Relaxed structures: Fm-3m LiBr(110) on R-3m KPrO2(10-14)

4 cells of LiBr(110) on 3 of KPrO2(10-14), with [1-10] along [20-2-1]; the film is strained by +0.5% and −2.5% in the plane and +0.7% along its normal. The learned potential PET-MAD placed the film on the substrate, for up to three pairs of terminations. DFT then relaxed up to 6 Å on each side of the interface, with the rest of the substrate held and the rest of the film rigid, and the same atoms of each slab alone.

The interface (40 Br, 21 K, 40 Li, 42 O and 21 Pr atoms), relaxed in r2SCAN+rVV10:
164
Lattice="0 7.5 0 -10.9412 0 0 0 0 50.4" pbc="T T F"
K -10.937 4.317 7.068
K -7.289 4.317 7.068
K -3.642 4.317 7.068
Pr -7.297 0.465 7.246
Pr -3.65 0.465 7.246
Pr -0.003 0.465 7.246
O -9.12 6.493 7.179
O -5.473 6.493 7.179
O -1.826 6.493 7.179
O -9.119 2.133 7.434
O -5.472 2.133 7.434
O -1.825 2.133 7.434
O -7.293 0.746 9.596
O -3.646 0.746 9.596
O 0.001 0.746 9.596
Pr -9.121 2.377 9.803
Pr -5.474 2.377 9.803
Pr -1.827 2.377 9.803
K -9.115 6.088 9.859
K -5.468 6.088 9.859
K -1.821 6.088 9.859
O -7.295 3.954 10.046
O -3.647 3.954 10.046
O 0 3.954 10.046
O -9.118 2.56 12.298
O -5.471 2.56 12.298
O -1.824 2.56 12.298
K -7.294 0.406 12.487
K -3.647 0.406 12.487
K 0 0.406 12.487
Pr -7.294 4.156 12.487
Pr -3.647 4.156 12.487
Pr 0 4.156 12.487
O -9.118 5.753 12.676
O -5.471 5.753 12.676
O -1.824 5.753 12.676
O -7.294 4.333 14.912
O -3.647 4.333 14.912
O 0 4.333 14.912
K -9.118 2.18 15.101
K -5.471 2.18 15.101
K -1.824 2.18 15.101
Pr -9.118 5.93 15.101
Pr -5.471 5.93 15.101
Pr -1.824 5.93 15.101
O -7.294 0.026 15.29
O -3.647 0.026 15.29
O 0 0.026 15.29
O -9.118 6.107 17.525
O -5.471 6.107 17.525
O -1.824 6.107 17.525
Pr -7.294 0.203 17.714
Pr -3.647 0.203 17.714
Pr 0 0.203 17.714
K -7.294 3.953 17.714
K -3.647 3.953 17.714
K 0 3.953 17.714
O -9.118 1.8 17.903
O -5.471 1.8 17.903
O -1.824 1.8 17.903
O -7.286 0.355 20.142
O -0.014 0.382 20.132
O -3.655 0.351 20.163
K -9.136 5.716 20.208
Pr -9.128 1.936 20.318
K -1.813 5.725 20.308
Pr -5.472 1.883 20.431
Pr -1.827 1.95 20.368
K -5.475 5.721 20.393
O -0.02 3.561 20.514
O -7.218 3.558 20.563
O -3.713 3.554 20.687
O -9.108 2.159 22.613
O -1.792 2.167 22.715
O -9.107 5.286 22.677
Pr -10.905 3.814 22.847
Pr -7.384 3.796 22.848
O -1.804 5.276 22.9
O -5.539 2.054 22.997
Pr -3.566 3.796 23.004
K -10.907 0.002 23.099
K -3.488 7.462 23.119
K -7.565 7.454 23.164
O -5.544 5.224 23.438
Li -5.557 1.788 24.841
Li -5.644 5.57 25.24
Br -9.507 2.099 25.719
Br -3.283 2.076 25.805
Br -9.47 5.79 25.788
Br -3.257 5.753 25.938
Li -0.884 2.025 26.419
Li -0.863 5.739 26.419
Br -6.339 0.168 26.799
Li -8.978 0.19 27.422
Li -8.998 3.921 27.513
Br -6.342 3.913 27.454
Li -3.751 0.134 27.665
Li -3.708 3.897 27.744
Br -0.922 0.15 28.011
Br -0.912 3.879 28.047
Br -8.98 1.985 29.629
Li -6.367 2.103 29.644
Li -6.374 5.627 29.644
Br -3.76 1.985 29.653
Br -8.998 5.767 29.658
Br -3.748 5.771 29.695
Li -0.746 1.995 29.803
Li -0.775 5.765 29.798
Li -9.1 0.123 31.624
Br -6.365 0.123 31.624
Li -3.63 0.123 31.624
Br -0.894 0.123 31.624
Li -9.1 3.873 31.624
Br -6.365 3.873 31.624
Li -3.63 3.873 31.624
Br -0.894 3.873 31.624
Br -9.1 1.998 33.562
Li -6.365 1.998 33.562
Br -3.63 1.998 33.562
Li -0.894 1.998 33.562
Br -9.1 5.748 33.562
Li -6.365 5.748 33.562
Br -3.63 5.748 33.562
Li -0.894 5.748 33.562
Li -9.1 0.123 35.499
Br -6.365 0.123 35.499
Li -3.63 0.123 35.499
Br -0.894 0.123 35.499
Li -9.1 3.873 35.499
Br -6.365 3.873 35.499
Li -3.63 3.873 35.499
Br -0.894 3.873 35.499
Br -9.1 1.998 37.437
Li -6.365 1.998 37.437
Br -3.63 1.998 37.437
Li -0.894 1.998 37.437
Br -9.1 5.748 37.437
Li -6.365 5.748 37.437
Br -3.63 5.748 37.437
Li -0.894 5.748 37.437
Li -9.103 0.127 39.276
Li -3.633 0.127 39.276
Li -9.103 3.877 39.276
Li -3.633 3.877 39.276
Br -6.364 0.12 39.361
Br -0.893 0.12 39.361
Br -6.364 3.87 39.361
Br -0.893 3.87 39.361
Br -9.099 2 41.247
Br -3.628 2 41.247
Br -9.099 5.75 41.247
Br -3.628 5.75 41.247
Li -6.362 2.004 41.462
Li -0.891 2.004 41.462
Li -6.362 5.754 41.462
Li -0.891 5.754 41.462
Li -9.1 0.125 42.905
Li -3.629 0.125 42.905
Li -9.1 3.875 42.905
Li -3.629 3.875 42.905
Br -6.367 0.126 43.266
Br -0.897 0.126 43.266
Br -6.367 3.875 43.266
Br -0.897 3.875 43.266

The strained slab of Fm-3m LiBr(110) alone (40 Br and 40 Li atoms), relaxed in r2SCAN+rVV10:
80
Lattice="0 7.5 0 -10.9412 0 0 0 0 30.72" pbc="T T F"
Br -9.127 1.972 6.627
Br -3.656 1.972 6.627
Br -9.127 5.721 6.627
Br -3.656 5.721 6.627
Li -6.394 1.973 6.984
Li -0.923 1.973 6.984
Li -6.394 5.723 6.984
Li -0.923 5.723 6.984
Li -9.127 0.099 8.432
Li -3.657 0.099 8.432
Li -9.127 3.849 8.432
Li -3.657 3.849 8.432
Br -6.392 0.098 8.644
Br -0.922 0.098 8.644
Br -6.392 3.848 8.644
Br -0.922 3.848 8.644
Br -9.128 1.971 10.527
Br -3.658 1.971 10.527
Br -9.128 5.721 10.527
Br -3.658 5.721 10.527
Li -6.393 1.976 10.606
Li -0.922 1.976 10.606
Li -6.393 5.726 10.606
Li -0.922 5.726 10.606
Li -9.127 0.098 12.451
Br -6.392 0.098 12.451
Li -3.656 0.098 12.451
Br -0.921 0.098 12.451
Li -9.127 3.848 12.451
Br -6.392 3.848 12.451
Li -3.656 3.848 12.451
Br -0.921 3.848 12.451
Br -9.127 1.973 14.389
Li -6.392 1.973 14.389
Br -3.656 1.973 14.389
Li -0.921 1.973 14.389
Br -9.127 5.723 14.389
Li -6.392 5.723 14.389
Br -3.656 5.723 14.389
Li -0.921 5.723 14.389
Li -9.127 0.098 16.326
Br -6.392 0.098 16.326
Li -3.656 0.098 16.326
Br -0.921 0.098 16.326
Li -9.127 3.848 16.326
Br -6.392 3.848 16.326
Li -3.656 3.848 16.326
Br -0.921 3.848 16.326
Br -9.127 1.973 18.264
Li -6.392 1.973 18.264
Br -3.656 1.973 18.264
Li -0.921 1.973 18.264
Br -9.127 5.723 18.264
Li -6.392 5.723 18.264
Br -3.656 5.723 18.264
Li -0.921 5.723 18.264
Li -9.13 0.102 20.103
Li -3.66 0.102 20.103
Li -9.13 3.852 20.103
Li -3.66 3.852 20.103
Br -6.391 0.095 20.187
Br -0.92 0.095 20.187
Br -6.391 3.845 20.187
Br -0.92 3.845 20.187
Br -9.126 1.975 22.074
Br -3.655 1.975 22.074
Br -9.126 5.725 22.074
Br -3.655 5.725 22.074
Li -6.389 1.979 22.288
Li -0.918 1.979 22.288
Li -6.389 5.729 22.288
Li -0.918 5.729 22.288
Li -9.127 0.1 23.731
Li -3.656 0.1 23.731
Li -9.127 3.85 23.731
Li -3.656 3.85 23.731
Br -6.394 0.1 24.093
Br -0.924 0.1 24.093
Br -6.394 3.85 24.093
Br -0.924 3.85 24.093
